Relaxed structures from a DFT study of interstitial C inside the layer in free-standing monolayer 1T-SnS2

They can include metastable forms and reference structures, such as a clean host or a free molecule. Learned potentials proposed many of the starting structures, and made any amorphous part.

A slab (CS72Sn36, charge +2), relaxed in r2SCAN+rVV10:
109
Lattice="21.931 0 0 -10.9655 18.9928 0 0 0 19" pbc="T T F"
S 2.043 1.18 7.766
S 19.887 1.18 7.766
S 10.965 16.632 7.77
S 5.521 1.056 8.14
S 16.41 1.055 8.142
S 3.674 4.255 8.143
S 18.257 4.254 8.142
S 9.118 13.683 8.148
S 12.811 13.684 8.147
Sn -0.001 0 8.224
S 9.146 1.048 8.23
S 12.786 1.047 8.231
S 0 4.195 8.157
S 7.333 4.236 8.188
S 10.965 4.222 8.216
S 14.598 4.235 8.187
S 5.48 7.398 8.237
S 9.137 7.388 8.221
S 12.793 7.388 8.219
S 16.451 7.398 8.233
S 7.3 10.55 8.24
S 10.965 10.526 8.193
S 14.631 10.55 8.236
S -7.334 16.895 8.158
S 7.333 16.895 8.16
S -1.819 7.384 8.257
S 1.82 7.384 8.258
S -3.649 10.555 8.282
S 0.001 10.552 8.299
S 3.65 10.555 8.286
S -5.482 13.725 8.257
S -1.827 13.716 8.297
S 1.828 13.716 8.299
S 5.481 13.725 8.261
S -3.662 16.877 8.254
S 0 16.875 8.28
S 3.662 16.876 8.257
Sn 3.679 0.02 9.531
Sn 18.253 0.021 9.533
Sn 1.856 3.175 9.531
Sn 20.075 3.175 9.531
Sn 9.143 15.797 9.537
Sn 12.786 15.799 9.535
Sn 5.511 3.182 9.604
Sn 16.42 3.182 9.604
Sn 10.965 12.629 9.611
Sn 7.32 0.004 9.686
Sn 10.966 0.002 9.72
Sn 14.612 0.004 9.688
Sn 9.145 3.168 9.681
Sn 12.786 3.168 9.681
Sn 0 6.346 9.715
Sn 3.663 6.337 9.691
Sn 7.316 6.337 9.686
Sn 10.966 6.331 9.687
Sn 14.615 6.337 9.683
Sn 18.268 6.337 9.688
Sn -5.484 9.496 9.724
Sn 5.484 9.495 9.729
Sn 9.136 9.489 9.689
Sn 12.795 9.489 9.686
Sn 7.309 12.652 9.696
Sn 14.621 12.653 9.691
Sn -5.47 15.82 9.714
Sn 5.47 15.821 9.718
Sn -1.827 9.5 9.755
Sn 1.827 9.5 9.758
Sn -3.652 12.66 9.755
Sn 0 12.662 9.775
Sn 3.651 12.66 9.759
Sn -1.824 15.825 9.753
Sn 1.824 15.825 9.755
C -0.001 0.002 10.384
S -0.001 1.753 10.97
S 3.595 2.075 10.998
S 18.336 2.076 10.999
S 10.966 14.843 11.004
S -9.447 18.118 10.97
S 9.447 18.118 10.971
S 7.271 2.113 11.126
S 14.66 2.114 11.127
S -1.796 5.166 11.115
S 1.795 5.165 11.116
S 5.466 5.239 11.13
S 16.465 5.239 11.127
S 9.161 11.64 11.135
S 12.771 11.64 11.133
S -7.388 14.856 11.117
S 7.388 14.856 11.12
S -5.593 17.965 11.114
S 5.593 17.966 11.116
S 10.966 2.117 11.165
S 9.131 5.27 11.152
S 12.801 5.271 11.151
S -3.653 8.411 11.193
S -0.001 8.411 11.214
S 3.652 8.41 11.197
S 7.316 8.437 11.173
S 10.966 8.449 11.155
S 14.615 8.437 11.169
S -5.507 11.624 11.194
S -1.835 11.603 11.232
S 1.834 11.603 11.234
S 5.507 11.624 11.199
S -3.681 14.788 11.211
S -0.001 14.782 11.231
S 3.68 14.789 11.215
S -1.855 17.952 11.19
S 1.854 17.952 11.191

A slab (CS72Sn36), relaxed in r2SCAN+rVV10:
109
Lattice="21.931 0 0 -10.9655 18.9928 0 0 0 19" pbc="T T F"
S 6.839 17.073 7.563
S 5.439 13.703 7.891
S 20.022 0.127 7.95
S 3.652 4.21 8.031
S 1.803 7.355 8.016
S 5.486 7.388 7.997
S 9.152 7.394 8.037
S -0.034 10.526 8.04
S 3.628 10.533 7.963
S 7.33 10.576 7.957
S 10.988 10.58 8.047
S 1.767 13.719 8.002
S 9.177 13.856 8.02
S 3.51 16.951 8.038
S 1.796 1.012 8.11
S 5.483 1.04 8.095
S 9.129 1.056 8.106
S 12.782 1.081 8.143
S -0.085 4.146 8.12
S 7.314 4.217 8.058
S 10.972 4.222 8.112
S -1.856 7.334 8.11
S 16.456 7.329 8.129
S 12.804 7.38 8.103
S -3.666 10.522 8.107
S 14.647 10.522 8.111
S -5.471 13.699 8.142
S -1.854 13.709 8.092
S 12.874 13.696 8.126
S 11.251 16.811 8.131
S -3.648 16.871 8.122
S -0.052 16.891 8.09
S 18.314 4.097 8.237
S 14.63 4.192 8.173
S -7.24 16.844 8.154
S 16.537 0.989 8.385
C 8.063 17.745 8.61
Sn 5.42 15.838 9.303
Sn 5.493 9.533 9.427
Sn 3.641 12.665 9.404
Sn 7.327 12.742 9.364
Sn 1.846 3.145 9.501
Sn 5.485 3.17 9.525
Sn 0.019 6.338 9.53
Sn 3.665 6.34 9.474
Sn 10.951 6.348 9.547
Sn 7.309 6.353 9.489
Sn -1.828 9.482 9.548
Sn 1.83 9.498 9.469
Sn 9.132 9.537 9.469
Sn -0.005 12.651 9.505
Sn 10.96 12.712 9.502
Sn 1.787 15.822 9.516
Sn 10.946 0.001 9.581
Sn 14.584 0.007 9.619
Sn 9.127 3.177 9.559
Sn 12.766 3.167 9.625
Sn 14.603 6.313 9.599
Sn 18.258 6.318 9.614
Sn 12.784 9.506 9.553
Sn 16.447 9.472 9.584
Sn -3.65 12.644 9.58
Sn 14.637 12.627 9.602
Sn -5.446 15.819 9.616
Sn -1.83 15.824 9.575
Sn 9.242 16.003 9.584
Sn 11.012 18.877 9.625
Sn -7.283 18.971 9.579
Sn -3.65 18.99 9.581
Sn 16.399 3.102 9.689
Sn -9.051 15.779 9.668
Sn -1.821 3.277 9.792
Sn 7.289 18.848 10.332
S 7.256 14.899 10.793
S 3.668 8.462 10.915
S 7.294 8.482 10.923
S 1.849 11.601 10.926
S 5.503 11.659 10.854
S 9.093 11.663 10.909
S 3.677 14.752 10.872
S 0.003 2.083 10.991
S 3.659 2.133 11.001
S 7.294 2.133 11.019
S 1.84 5.273 10.96
S 5.474 5.303 10.958
S 9.108 5.309 10.998
S -3.646 8.429 11.049
S 0.029 8.44 10.982
S 14.613 8.429 11.042
S 10.929 8.473 10.987
S -1.804 11.585 11.013
S 12.768 11.6 11.021
S 0.007 14.744 11.004
S 10.961 14.758 11.048
S 1.784 17.919 11.039
S 10.922 2.12 11.057
S 14.549 2.098 11.149
S 12.76 5.296 11.059
S 16.452 5.253 11.089
S -1.798 5.351 11.13
S -5.465 11.573 11.059
S -7.256 14.731 11.107
S -3.627 14.751 11.064
S -9.043 17.95 11.102
S -1.832 17.937 11.051
S -5.448 17.951 11.068
S 5.273 17.73 11.172
S 18.34 2.154 11.264
S 9.43 17.97 11.437

A slab (CS72Sn36), relaxed in r2SCAN+rVV10:
109
Lattice="21.931 0 0 -10.9655 18.9928 0 0 0 19" pbc="T T F"
S 10.962 16.646 7.81
S 1.996 1.139 7.899
S 19.933 1.139 7.898
S 0 4.299 8.047
S 9.089 13.648 8.046
S 12.842 13.647 8.047
S 3.662 4.227 8.145
S 18.27 4.228 8.144
S -1.838 7.43 8.117
S 1.839 7.43 8.117
S 5.483 7.379 8.142
S 9.135 7.355 8.147
S 12.797 7.355 8.147
S 16.449 7.38 8.142
S 7.293 10.529 8.119
S 10.966 10.503 8.088
S 14.639 10.53 8.121
S -3.649 10.575 8.146
S 3.65 10.575 8.145
S 5.486 1.041 8.224
S 9.133 1.043 8.248
S 12.799 1.043 8.247
S 16.443 1.043 8.217
S 7.311 4.198 8.189
S 10.966 4.193 8.201
S 14.621 4.199 8.188
S 0.001 10.592 8.152
S -5.458 13.735 8.161
S 5.459 13.735 8.159
S -1.818 13.75 8.197
S 1.82 13.75 8.197
S -7.242 16.908 8.169
S -3.646 16.901 8.242
S 0.002 16.898 8.248
S 3.649 16.901 8.24
S 7.248 16.907 8.166
Sn 0 0.004 8.565
Sn 10.965 12.617 9.515
Sn 9.112 15.729 9.48
Sn 12.822 15.728 9.48
Sn 18.291 0.013 9.65
Sn -1.785 3.247 9.575
Sn 1.785 3.244 9.575
Sn 16.464 3.172 9.65
Sn 7.304 6.324 9.628
Sn 10.966 6.319 9.63
Sn 14.628 6.325 9.628
Sn -3.648 6.36 9.602
Sn 0 6.379 9.566
Sn 3.648 6.358 9.602
Sn -5.473 9.496 9.604
Sn -1.826 9.52 9.603
Sn 1.827 9.52 9.603
Sn 5.474 9.495 9.603
Sn 9.13 9.477 9.583
Sn 12.801 9.478 9.584
Sn -7.286 12.636 9.589
Sn 7.288 12.635 9.587
Sn -3.649 12.671 9.637
Sn 0.001 12.679 9.65
Sn 3.65 12.67 9.636
Sn 3.64 0.011 9.661
Sn 7.302 0.001 9.724
Sn 10.966 0.004 9.725
Sn 14.631 0.002 9.721
Sn 5.467 3.171 9.653
Sn 9.132 3.161 9.684
Sn 12.799 3.162 9.683
Sn -5.469 15.819 9.677
Sn -1.824 15.835 9.705
Sn 1.826 15.836 9.704
Sn 5.471 15.818 9.675
C 10.962 18.292 10.551
S -0.002 2.192 10.898
S 10.962 14.707 10.943
S 9.149 11.593 11.02
S 12.782 11.594 11.021
S 3.577 2.148 11.075
S 18.352 2.142 11.069
S -1.829 5.331 11.051
S 1.828 5.33 11.05
S 5.463 5.286 11.091
S 9.133 5.288 11.112
S 12.8 5.288 11.112
S 16.469 5.286 11.091
S 7.309 8.444 11.07
S 10.966 8.445 11.06
S 14.622 8.445 11.071
S -3.654 8.459 11.072
S 0 8.465 11.061
S 3.655 8.459 11.071
S -5.492 11.594 11.08
S -1.829 11.608 11.1
S 1.83 11.608 11.1
S 5.493 11.595 11.078
S -7.3 14.73 11.067
S 7.304 14.732 11.063
S -3.66 14.764 11.144
S 3.662 14.765 11.143
S -9.456 17.762 11.122
S 9.441 17.77 11.119
S 7.282 2.127 11.154
S 10.967 2.128 11.166
S 14.651 2.126 11.151
S 0.001 14.768 11.157
S -5.535 17.925 11.167
S -1.84 17.944 11.19
S 1.845 17.944 11.189
S 5.544 17.927 11.161

A slab (CS72Sn36), relaxed in r2SCAN+rVV10:
109
Lattice="21.931 0 0 -10.9655 18.9928 0 0 0 19" pbc="T T F"
S 2.025 1.199 7.763
S 19.924 1.198 7.762
S 10.975 16.652 7.777
S 5.569 1.062 8.18
S 16.38 1.062 8.178
S 0.009 4.184 8.17
S 7.347 4.224 8.226
S 14.602 4.225 8.225
S 3.704 4.256 8.17
S 18.245 4.256 8.169
S 9.153 7.392 8.245
S 12.796 7.392 8.245
S 10.974 10.521 8.206
S 9.109 13.691 8.151
S 12.84 13.692 8.152
S -7.284 16.837 8.156
S 7.302 16.837 8.154
Sn 0.009 0.017 8.259
S 9.153 1.049 8.261
S 12.795 1.049 8.26
S 10.974 4.224 8.251
S -1.823 7.382 8.274
S 1.841 7.382 8.274
S 5.483 7.399 8.258
S 16.466 7.399 8.257
S -3.636 10.54 8.295
S 0.009 10.543 8.307
S 3.654 10.539 8.294
S 7.307 10.551 8.25
S 14.642 10.551 8.251
S -5.466 13.72 8.266
S -1.805 13.71 8.302
S 1.822 13.71 8.301
S 5.484 13.719 8.264
S -3.631 16.878 8.264
S 0.009 16.861 8.289
S 3.649 16.878 8.262
Sn -9.126 15.818 9.539
Sn 9.144 15.818 9.537
Sn 3.696 0.015 9.587
Sn 18.253 0.015 9.584
Sn 1.875 3.15 9.552
Sn 16.429 3.171 9.649
Sn 20.074 3.15 9.551
Sn 10.974 12.655 9.615
Sn 7.332 0.001 9.718
Sn 10.974 0 9.746
Sn 14.616 0.001 9.716
Sn 5.52 3.171 9.651
Sn 9.155 3.166 9.721
Sn 12.794 3.166 9.72
Sn 0.009 6.31 9.73
Sn 3.669 6.321 9.714
Sn 7.324 6.336 9.713
Sn 10.974 6.335 9.716
Sn 14.625 6.336 9.712
Sn 18.279 6.321 9.713
Sn -5.475 9.495 9.741
Sn 5.493 9.495 9.741
Sn 9.146 9.501 9.702
Sn 12.803 9.501 9.702
Sn -7.299 12.666 9.702
Sn 7.317 12.666 9.7
Sn -5.46 15.831 9.716
Sn 5.478 15.831 9.714
Sn -1.816 9.484 9.766
Sn 1.834 9.484 9.766
Sn -3.643 12.659 9.762
Sn 0.009 12.655 9.777
Sn 3.66 12.659 9.76
Sn -1.815 15.824 9.76
Sn 1.833 15.824 9.759
C 10.974 18.956 10.42
S 0.009 1.725 10.987
S 10.974 14.852 11.011
S -9.468 18.078 11.016
S 9.484 18.078 11.015
S 3.635 2.146 11.064
S 18.314 2.144 11.062
S -1.812 5.157 11.14
S 1.829 5.157 11.14
S 9.163 11.641 11.14
S 12.785 11.641 11.141
S -7.366 14.847 11.128
S 7.383 14.847 11.126
S 7.3 2.115 11.168
S 10.975 2.131 11.202
S 14.649 2.115 11.166
S 5.483 5.248 11.159
S 16.465 5.247 11.158
S 9.153 5.28 11.184
S 12.796 5.279 11.183
S -3.646 8.409 11.21
S 0.009 8.41 11.224
S 3.663 8.409 11.21
S 7.331 8.455 11.19
S 10.974 8.46 11.172
S 14.617 8.455 11.19
S -5.507 11.618 11.207
S -1.819 11.592 11.238
S 1.837 11.592 11.237
S 5.525 11.619 11.205
S -3.666 14.79 11.217
S 0.009 14.772 11.236
S 3.684 14.79 11.216
S -5.505 17.946 11.155
S -1.841 17.946 11.213
S 1.86 17.945 11.212
S 5.523 17.946 11.153

A slab (CS72Sn36, net moment 2 μB), relaxed in r2SCAN+rVV10:
109
Lattice="21.931 0 0 -10.9655 18.9928 0 0 0 19" pbc="T T F"
S 2.033 1.178 7.773
S 19.905 1.178 7.773
S 10.969 16.656 7.775
S 5.539 1.063 8.169
S 16.398 1.062 8.169
S 0.003 4.235 8.16
S 7.336 4.24 8.219
S 10.968 4.23 8.247
S 14.601 4.24 8.217
S 3.686 4.274 8.168
S 18.251 4.273 8.166
S 9.143 7.392 8.247
S 12.793 7.391 8.245
S 10.968 10.533 8.22
S 9.115 13.677 8.172
S 12.821 13.678 8.17
S -7.301 16.885 8.164
S 7.306 16.885 8.165
Sn 0.003 0.006 8.265
S 9.146 1.053 8.255
S 12.791 1.053 8.254
S -1.825 7.395 8.26
S 1.832 7.395 8.262
S 5.481 7.403 8.255
S 16.457 7.402 8.251
S -3.646 10.562 8.283
S 0.004 10.565 8.292
S 3.653 10.562 8.287
S 7.303 10.559 8.256
S 14.633 10.559 8.252
S -5.479 13.722 8.263
S -1.819 13.721 8.293
S 1.826 13.721 8.295
S 5.485 13.722 8.266
S -3.65 16.889 8.264
S 0.003 16.882 8.286
S 3.657 16.888 8.265
Sn 3.673 0.026 9.562
Sn 18.263 0.027 9.564
Sn 1.856 3.175 9.56
Sn 5.503 3.182 9.641
Sn 16.434 3.182 9.64
Sn 20.081 3.175 9.558
Sn 10.969 12.649 9.643
Sn 9.151 15.812 9.565
Sn 12.786 15.811 9.566
Sn 7.314 0.009 9.71
Sn 10.968 0.008 9.739
Sn 14.622 0.009 9.71
Sn 9.145 3.172 9.712
Sn 12.792 3.172 9.711
Sn -3.655 6.338 9.706
Sn 0.003 6.337 9.716
Sn 3.661 6.338 9.709
Sn 7.315 6.341 9.712
Sn 10.969 6.338 9.716
Sn 14.622 6.341 9.709
Sn -5.481 9.502 9.736
Sn 5.487 9.503 9.74
Sn 9.139 9.5 9.712
Sn 12.798 9.5 9.71
Sn -7.309 12.666 9.709
Sn 7.315 12.666 9.713
Sn -5.481 15.834 9.718
Sn 5.487 15.835 9.721
Sn -1.824 9.502 9.752
Sn 1.83 9.502 9.754
Sn -3.653 12.67 9.753
Sn 0.003 12.669 9.766
Sn 3.659 12.67 9.756
Sn -1.826 15.834 9.754
Sn 1.832 15.834 9.755
C 0.002 0.009 10.427
S 0.003 1.749 11.01
S 3.629 2.101 11.049
S 18.308 2.102 11.049
S -9.455 18.131 11.013
S 9.461 18.131 11.014
S -1.808 5.201 11.137
S 1.814 5.201 11.139
S -7.368 14.832 11.142
S 7.376 14.834 11.144
S 10.968 14.811 11.053
S -5.558 17.971 11.141
S 5.563 17.972 11.142
S 7.284 2.119 11.156
S 10.969 2.126 11.193
S 14.653 2.12 11.155
S 5.472 5.257 11.156
S 9.14 5.282 11.18
S 12.798 5.282 11.178
S 16.465 5.257 11.153
S -3.651 8.418 11.202
S 0.002 8.421 11.211
S 3.656 8.418 11.205
S 7.321 8.444 11.194
S 10.969 8.449 11.18
S 14.617 8.444 11.19
S -5.504 11.628 11.203
S -1.828 11.611 11.226
S 1.833 11.611 11.227
S 5.511 11.629 11.208
S 9.158 11.637 11.158
S 12.781 11.637 11.156
S -3.675 14.792 11.212
S 0.003 14.782 11.227
S 3.681 14.792 11.215
S -1.851 17.958 11.206
S 1.857 17.958 11.206

A slab (CS72Sn36), relaxed in r2SCAN+rVV10:
109
Lattice="21.931 0 0 -10.9655 18.9928 0 0 0 19" pbc="T T F"
S 6.839 17.078 7.566
S 5.439 13.706 7.893
S 20.019 0.136 7.956
S 3.652 4.213 8.032
S 1.803 7.356 8.024
S 5.486 7.39 7.999
S 9.153 7.395 8.034
S -0.032 10.525 8.045
S 3.629 10.534 7.967
S 7.33 10.577 7.956
S 10.99 10.58 8.04
S 1.77 13.719 8.004
S 9.177 13.858 8.015
S 3.512 16.953 8.04
S 1.797 1.017 8.107
S 5.485 1.044 8.086
S 9.133 1.058 8.099
S 12.787 1.083 8.143
S -0.085 4.148 8.128
S 7.316 4.22 8.054
S 10.976 4.223 8.109
S -1.854 7.333 8.118
S 16.461 7.327 8.132
S 12.808 7.379 8.101
S -3.661 10.519 8.106
S 14.652 10.519 8.104
S -5.466 13.697 8.13
S -1.85 13.707 8.088
S 12.876 13.697 8.113
S -7.238 16.846 8.14
S 11.25 16.815 8.123
S -3.644 16.872 8.111
S -0.048 16.891 8.085
S 18.317 4.097 8.246
S 14.634 4.192 8.177
S 16.541 0.992 8.392
C 8.062 17.749 8.613
Sn 5.422 15.84 9.307
Sn 5.495 9.534 9.429
Sn 3.643 12.667 9.407
Sn 7.329 12.744 9.363
Sn 1.848 3.146 9.504
Sn 5.487 3.171 9.52
Sn 0.021 6.337 9.54
Sn 3.667 6.341 9.478
Sn 10.952 6.35 9.544
Sn 7.311 6.355 9.487
Sn 1.832 9.499 9.475
Sn 9.134 9.539 9.465
Sn 12.786 9.508 9.547
Sn -0.003 12.651 9.506
Sn 10.962 12.714 9.494
Sn 1.789 15.823 9.516
Sn 7.317 -0.001 9.57
Sn 10.948 0.002 9.576
Sn 14.586 0.008 9.623
Sn 9.128 3.178 9.554
Sn 12.767 3.168 9.626
Sn 14.605 6.314 9.601
Sn 18.261 6.317 9.622
Sn -1.826 9.482 9.554
Sn 16.45 9.473 9.583
Sn -7.292 12.628 9.59
Sn -3.648 12.644 9.574
Sn -5.444 15.82 9.601
Sn -1.829 15.825 9.567
Sn 9.244 16.006 9.579
Sn 11.015 18.879 9.622
Sn -7.281 18.973 9.569
Sn 16.401 3.103 9.697
Sn -9.048 15.78 9.653
Sn -1.82 3.275 9.802
Sn 7.291 18.851 10.336
S 7.26 14.902 10.792
S 3.671 8.463 10.92
S 7.298 8.484 10.922
S 1.851 11.603 10.93
S 5.507 11.662 10.856
S 9.097 11.666 10.904
S 3.678 14.754 10.875
S 0.009 2.081 10.995
S 3.663 2.131 10.998
S 7.296 2.132 11.012
S 1.844 5.273 10.967
S 5.478 5.302 10.957
S 9.11 5.309 10.994
S 0.031 8.442 10.989
S 14.614 8.432 11.04
S 10.932 8.475 10.982
S -1.804 11.588 11.013
S 12.772 11.603 11.011
S 0.007 14.747 11.002
S 10.967 14.76 11.037
S -1.832 17.938 11.043
S 1.783 17.921 11.039
S 10.922 2.12 11.053
S 12.76 5.298 11.058
S 16.452 5.255 11.096
S -1.797 5.35 11.14
S -3.646 8.431 11.053
S -5.465 11.577 11.052
S -7.253 14.733 11.093
S -3.627 14.754 11.054
S -9.039 17.948 11.092
S -5.446 17.951 11.055
S 14.547 2.099 11.152
S 5.273 17.732 11.176
S 18.34 2.154 11.273
S 9.434 17.969 11.434

A slab (CS72Sn36, charge +1, net moment 1 μB), relaxed in r2SCAN+rVV10:
109
Lattice="21.931 0 0 -10.9655 18.9928 0 0 0 19" pbc="T T F"
S 2.048 1.169 7.77
S 19.9 1.177 7.771
S 10.981 16.641 7.768
S 16.411 1.045 8.145
S 18.268 4.26 8.144
S 9.146 1.046 8.246
S 12.788 1.047 8.239
S 5.53 1.067 8.162
S -0.01 4.224 8.158
S 7.332 4.239 8.209
S 10.971 4.223 8.229
S 14.599 4.235 8.193
S 3.69 4.27 8.165
S 5.482 7.398 8.248
S 9.141 7.388 8.234
S 12.796 7.385 8.228
S 16.456 7.399 8.238
S 10.962 10.528 8.206
S 7.302 10.55 8.246
S 14.635 10.554 8.244
S 9.112 13.668 8.16
S 12.81 13.677 8.158
S -7.338 16.9 8.168
S 7.299 16.89 8.155
Sn -10.953 18.991 8.243
S -1.817 7.388 8.257
S 1.829 7.394 8.26
S -3.653 10.562 8.285
S 0.003 10.561 8.297
S 3.646 10.559 8.284
S -5.484 13.724 8.266
S -1.83 13.721 8.3
S 1.822 13.714 8.296
S 5.478 13.716 8.258
S -3.658 16.886 8.267
S -0.007 16.879 8.286
S 3.659 16.876 8.257
Sn 3.672 0.035 9.55
Sn 18.263 0.011 9.535
Sn 20.088 3.173 9.534
Sn 12.774 15.802 9.545
Sn 1.862 3.182 9.562
Sn 5.51 3.187 9.634
Sn 16.434 3.176 9.606
Sn 10.962 12.634 9.628
Sn 9.14 15.796 9.557
Sn 7.314 0.009 9.705
Sn 10.967 0.003 9.731
Sn 14.62 0.001 9.691
Sn 9.148 3.17 9.699
Sn 12.794 3.166 9.689
Sn -3.654 6.334 9.691
Sn 0.009 6.343 9.714
Sn 3.666 6.341 9.706
Sn 7.318 6.339 9.703
Sn 10.97 6.332 9.698
Sn 14.623 6.334 9.688
Sn -5.482 9.498 9.728
Sn 5.486 9.498 9.735
Sn 9.137 9.491 9.701
Sn 12.797 9.491 9.695
Sn 7.308 12.652 9.702
Sn 14.617 12.66 9.701
Sn -5.484 15.833 9.724
Sn 5.476 15.818 9.711
Sn -1.825 9.501 9.755
Sn 1.829 9.502 9.756
Sn -3.656 12.667 9.759
Sn -0.001 12.665 9.773
Sn 3.653 12.661 9.755
Sn -1.83 15.83 9.76
Sn 1.826 15.826 9.755
C 21.915 0.009 10.403
S -0.022 1.751 10.992
S 3.636 2.08 11.038
S 18.343 2.077 11.003
S 10.987 14.814 11.031
S -9.461 18.123 10.981
S 9.44 18.136 10.992
S 7.282 2.118 11.148
S 14.662 2.112 11.131
S -1.793 5.175 11.119
S 1.811 5.205 11.136
S 16.47 5.243 11.13
S 9.157 11.631 11.147
S 12.774 11.635 11.143
S -7.397 14.849 11.129
S 7.364 14.827 11.132
S -5.586 17.98 11.132
S 5.586 17.96 11.118
S 10.979 2.118 11.177
S 5.476 5.252 11.151
S 9.142 5.278 11.167
S 12.809 5.271 11.158
S -3.654 8.41 11.195
S 0.005 8.415 11.212
S 3.654 8.417 11.203
S 7.325 8.438 11.185
S 10.969 8.444 11.165
S 14.623 8.433 11.174
S -5.507 11.624 11.199
S -1.835 11.609 11.231
S 1.833 11.606 11.231
S 5.506 11.624 11.202
S -3.68 14.79 11.217
S -0.004 14.782 11.232
S 3.683 14.786 11.211
S -1.851 17.953 11.202
S 1.858 17.957 11.197

A slab (CS72Sn36, charge +1, net moment 1 μB), relaxed in r2SCAN+rVV10:
109
Lattice="21.931 0 0 -10.9655 18.9928 0 0 0 19" pbc="T T F"
S 2.201 1.273 7.739
S 19.729 1.272 7.74
S 10.963 16.449 7.738
Sn 0.001 -0.001 7.815
S 5.589 1.072 8.145
S 16.343 1.072 8.15
S -0.001 4.23 8.097
S 3.722 4.305 8.147
S 18.208 4.304 8.15
S 9.098 13.615 8.148
S 12.831 13.615 8.147
S -7.303 16.879 8.095
S 7.302 16.878 8.099
S 9.167 1.058 8.286
S 12.766 1.058 8.288
S 7.351 4.244 8.252
S 10.966 4.227 8.298
S 14.581 4.244 8.255
S -1.833 7.404 8.269
S 1.832 7.404 8.269
S 5.499 7.41 8.288
S 9.143 7.384 8.298
S 12.788 7.383 8.299
S 16.432 7.409 8.289
S 7.298 10.527 8.289
S 10.965 10.505 8.255
S 14.632 10.526 8.288
S -3.654 10.551 8.323
S 0 10.558 8.33
S 3.654 10.552 8.324
S -5.47 13.703 8.266
S -1.822 13.713 8.328
S 1.821 13.714 8.33
S 5.469 13.704 8.27
S -3.638 16.878 8.265
S 0 16.881 8.322
S 3.637 16.878 8.269
Sn 12.766 15.795 9.45
Sn 3.671 0.039 9.452
Sn 18.262 0.039 9.455
Sn 1.867 3.157 9.452
Sn 20.062 3.158 9.454
Sn 9.164 15.794 9.452
Sn 5.506 3.18 9.644
Sn 16.424 3.18 9.648
Sn 10.966 12.634 9.647
Sn 7.316 0.009 9.711
Sn 14.615 0.008 9.715
Sn 0 6.328 9.687
Sn 3.664 6.331 9.714
Sn 18.266 6.332 9.716
Sn 7.314 12.653 9.716
Sn 14.616 12.653 9.713
Sn -5.486 15.828 9.683
Sn 5.485 15.829 9.688
Sn 10.966 0.005 9.776
Sn 9.144 3.167 9.754
Sn 12.787 3.167 9.756
Sn 7.315 6.336 9.755
Sn 10.965 6.331 9.773
Sn 14.616 6.335 9.757
Sn -1.826 9.495 9.784
Sn 1.826 9.495 9.784
Sn 5.487 9.494 9.778
Sn 9.136 9.491 9.756
Sn 12.794 9.49 9.756
Sn 16.444 9.494 9.777
Sn -3.656 12.664 9.781
Sn 0 12.662 9.809
Sn 3.655 12.664 9.784
Sn -1.83 15.827 9.781
Sn 1.829 15.827 9.783
C 0 0.001 10.076
S 0 1.718 10.772
S -9.477 18.133 10.77
S 9.478 18.134 10.771
S 3.595 2.076 10.984
S 18.337 2.076 10.987
S 10.966 14.843 10.984
S -1.783 5.139 11.084
S 1.783 5.138 11.083
S -7.406 14.88 11.081
S 7.406 14.879 11.084
S -5.623 17.967 11.081
S 5.623 17.967 11.085
S 7.268 2.11 11.175
S 10.964 2.113 11.237
S 14.662 2.111 11.179
S 5.462 5.239 11.177
S 16.469 5.24 11.179
S 9.127 5.269 11.23
S 12.803 5.27 11.231
S -3.646 8.406 11.23
S 0 8.39 11.222
S 3.645 8.404 11.23
S 7.313 8.439 11.238
S 14.618 8.44 11.238
S 10.965 8.453 11.231
S -5.509 11.634 11.229
S 5.508 11.633 11.23
S 9.159 11.643 11.179
S 12.772 11.643 11.178
S -3.7 14.798 11.218
S 3.698 14.798 11.222
S -1.865 17.948 11.227
S 1.863 17.947 11.229
S -1.838 11.602 11.261
S 1.836 11.602 11.262
S -0.001 14.784 11.261
